Relaxed structures: I41/a HfGeO4(001) on P63mc AlN(10-10)

2 cells of HfGeO4(001) on 3 of AlN(10-10), with [100] along [0001]; the film is strained by +2.6% and −4.0% in the plane and +0.9% along its normal. The learned potential PET-MAD placed the film on the substrate, for up to three pairs of terminations. DFT then relaxed up to 6 Å on each side of the interface, with the rest of the substrate held and the rest of the film rigid, and the same atoms of each slab alone.

The interface (42 Al, 14 Ge, 14 Hf, 42 N and 56 O atoms), relaxed in r2SCAN+rVV10:
168
Lattice="0 4.9718 0 -9.3047 0 0 0 0 50.4" pbc="T T F"
N -6.205 3.088 7.056
N -3.103 3.088 7.056
N -0.002 3.088 7.056
Al -6.206 4.838 7.252
Al -3.104 4.838 7.252
Al -0.003 4.838 7.252
Al -7.755 2.504 7.822
Al -4.653 2.504 7.822
Al -1.552 2.504 7.822
N -7.756 0.605 7.885
N -4.655 0.605 7.885
N -1.553 0.605 7.885
N -7.755 3.065 9.695
N -4.654 3.065 9.695
N -1.552 3.065 9.695
Al -7.755 4.949 9.731
Al -4.654 4.949 9.731
Al -1.552 4.949 9.731
N -6.205 0.586 10.582
N -3.103 0.586 10.582
N -0.002 0.586 10.582
Al -6.204 2.49 10.578
Al -3.103 2.49 10.578
Al -0.001 2.49 10.578
N -6.203 3.066 12.376
N -3.102 3.066 12.376
N 0 3.066 12.376
Al -6.203 4.963 12.376
Al -3.102 4.963 12.376
Al 0 4.963 12.376
N -7.754 0.58 13.271
N -4.652 0.58 13.271
N -1.551 0.58 13.271
Al -7.754 2.478 13.271
Al -4.652 2.478 13.271
Al -1.551 2.478 13.271
N -7.754 3.066 15.062
N -4.652 3.066 15.062
N -1.551 3.066 15.062
Al -7.754 4.963 15.062
Al -4.652 4.963 15.062
Al -1.551 4.963 15.062
N -6.203 0.58 15.957
N -3.102 0.58 15.957
N 0 0.58 15.957
Al -6.203 2.478 15.957
Al -3.102 2.478 15.957
Al 0 2.478 15.957
N -6.203 3.066 17.748
N -3.102 3.066 17.748
N 0 3.066 17.748
Al -6.203 4.963 17.748
Al -3.102 4.963 17.748
Al 0 4.963 17.748
N -7.754 0.58 18.643
N -4.652 0.58 18.643
N -1.551 0.58 18.643
Al -7.754 2.478 18.643
Al -4.652 2.478 18.643
Al -1.551 2.478 18.643
Al -4.628 0.006 20.436
N -7.769 3.063 20.427
N -4.618 3.086 20.412
N -1.551 3.059 20.445
Al -7.771 4.965 20.441
Al -1.568 4.962 20.465
Al -6.184 2.493 21.249
N -0.03 0.548 21.347
N -6.177 0.611 21.261
Al 0 2.442 21.343
Al -3.097 2.496 21.341
N -3.118 0.595 21.442
Al -6.236 0.029 23.041
N -6.168 3.145 22.984
N -3.082 3.117 23.132
N -9.279 2.995 23.167
Al -9.27 4.887 23.185
Al -3.128 0.041 23.297
N -7.727 0.546 23.834
Al -7.622 2.333 23.848
Al -4.694 2.665 23.948
Al -1.552 2.441 23.984
N -1.516 0.541 24.125
N -4.797 0.798 24.166
O -4.562 3.595 25.45
O -6.807 2.239 25.559
O -1.835 2.353 25.772
O -9.287 4.198 25.798
Ge -5.649 0.756 25.923
Ge -1.05 0.622 26.093
Hf -3.332 3.144 26.841
Hf -7.994 3.225 26.823
O -6.721 4.829 27.047
O -4.466 1.408 27.175
O -9.113 1.473 27.287
O -2.255 4.879 27.256
O -6.898 2.329 28.424
O -4.418 3.985 28.438
O -2.261 2.292 28.479
O -9.036 4.022 28.497
Hf -3.38 0.679 29.126
Hf -8.051 0.756 29.132
Ge -1.03 3.192 29.344
Ge -5.691 3.192 29.361
O -6.535 4.584 30.033
O -4.836 1.826 30.078
O -0.183 1.852 30.118
O -1.881 4.551 30.073
O -7.154 1.929 31.003
O -2.525 1.894 31.031
O -8.847 4.521 31.034
O -4.22 4.485 31.004
Hf -5.691 0.717 31.895
Hf -1.039 0.717 31.895
Ge -8.018 3.203 31.864
Ge -3.366 3.203 31.864
O -9.272 2.343 32.755
O -4.62 2.343 32.755
O -6.763 4.062 32.755
O -2.111 4.062 32.755
O -6.764 1.577 33.647
O -2.112 1.577 33.647
O -9.271 4.829 33.647
O -4.619 4.829 33.647
Ge -8.018 0.717 34.539
Ge -3.365 0.717 34.539
Hf -5.691 3.203 34.508
Hf -1.039 3.203 34.508
O -8.822 2.04 35.39
O -4.17 2.04 35.39
O -7.213 4.367 35.389
O -2.56 4.367 35.389
O -6.495 2.041 36.288
O -1.843 2.041 36.288
O -4.886 4.367 36.287
O -0.234 4.367 36.287
Ge -5.692 0.717 37.138
Ge -1.04 0.717 37.138
Hf -8.018 3.203 37.169
Hf -3.365 3.203 37.169
O -9.089 1.576 38.029
O -4.437 1.576 38.029
O -6.946 4.829 38.029
O -2.293 4.829 38.029
O -6.944 2.352 38.954
O -2.291 2.352 38.954
O -9.091 4.057 38.953
O -4.439 4.057 38.953
Hf -8.017 0.717 39.772
Hf -3.365 0.717 39.772
Ge -5.691 3.203 39.867
Ge -1.038 3.203 39.867
O -4.865 1.841 40.633
O -0.212 1.841 40.633
O -6.52 4.564 40.634
O -1.867 4.564 40.634
O -7.149 1.963 41.665
O -2.496 1.963 41.665
O -8.888 4.44 41.665
O -4.236 4.44 41.665
Hf -5.692 0.715 42.378
Hf -1.04 0.715 42.378
Ge -8.02 3.2 42.624
Ge -3.367 3.2 42.624
O -9.212 2.11 43.358
O -4.559 2.11 43.358
O -6.828 4.294 43.358
O -2.175 4.294 43.358

The strained slab of I41/a HfGeO4(001) alone (14 Ge, 14 Hf and 56 O atoms), relaxed in r2SCAN+rVV10:
84
Lattice="0 4.9718 0 -9.3047 0 0 0 0 30.72" pbc="T T F"
O -6.691 1.989 6.531
O -2.039 1.989 6.531
O -4.687 4.42 6.531
O -0.035 4.42 6.531
Ge -5.689 0.719 7.245
Ge -1.037 0.719 7.245
Hf -8.015 3.205 7.521
Hf -3.363 3.205 7.521
O -9.137 1.606 8.22
O -4.484 1.606 8.22
O -6.894 4.803 8.22
O -2.242 4.803 8.22
O -6.959 2.354 9.241
O -2.306 2.354 9.241
O -9.072 4.055 9.241
O -4.42 4.055 9.241
Hf -8.015 0.719 10.025
Hf -3.363 0.719 10.025
Ge -5.689 3.205 10.114
Ge -1.037 3.205 10.114
O -4.866 1.864 10.92
O -0.214 1.864 10.92
O -6.511 4.546 10.92
O -1.859 4.546 10.92
O -7.194 1.886 11.847
O -2.541 1.886 11.847
O -8.837 4.522 11.847
O -4.185 4.522 11.847
Hf -5.689 0.718 12.722
Hf -1.037 0.718 12.722
Ge -8.016 3.204 12.691
Ge -3.364 3.204 12.691
O -9.27 2.344 13.582
O -4.617 2.344 13.582
O -6.761 4.063 13.582
O -2.108 4.063 13.582
O -6.762 1.578 14.474
O -2.11 1.578 14.474
O -9.268 4.83 14.474
O -4.616 4.83 14.474
Hf -5.689 3.204 15.335
Hf -1.036 3.204 15.335
Ge -8.015 0.718 15.366
Ge -3.363 0.718 15.366
O -8.82 2.041 16.216
O -4.167 2.041 16.216
O -7.21 4.368 16.216
O -2.558 4.368 16.216
O -6.492 2.042 17.115
O -1.84 2.042 17.115
O -4.883 4.368 17.114
O -0.231 4.368 17.114
Ge -5.69 0.718 17.965
Ge -1.038 0.718 17.965
Hf -8.015 3.204 17.996
Hf -3.363 3.204 17.996
O -9.087 1.577 18.855
O -4.435 1.577 18.855
O -6.943 4.83 18.856
O -2.291 4.83 18.856
O -6.941 2.353 19.781
O -2.289 2.353 19.781
O -9.088 4.058 19.78
O -4.436 4.058 19.78
Hf -8.015 0.718 20.599
Hf -3.363 0.718 20.599
Ge -5.688 3.204 20.694
Ge -1.036 3.204 20.694
O -4.862 1.842 21.46
O -0.21 1.842 21.46
O -6.517 4.565 21.461
O -1.865 4.565 21.461
O -7.146 1.964 22.492
O -2.494 1.964 22.492
O -8.886 4.441 22.492
O -4.234 4.441 22.492
Hf -5.69 0.716 23.205
Hf -1.038 0.716 23.205
Ge -8.017 3.201 23.451
Ge -3.365 3.201 23.451
O -9.21 2.111 24.185
O -4.557 2.111 24.185
O -6.825 4.295 24.185
O -2.173 4.295 24.185
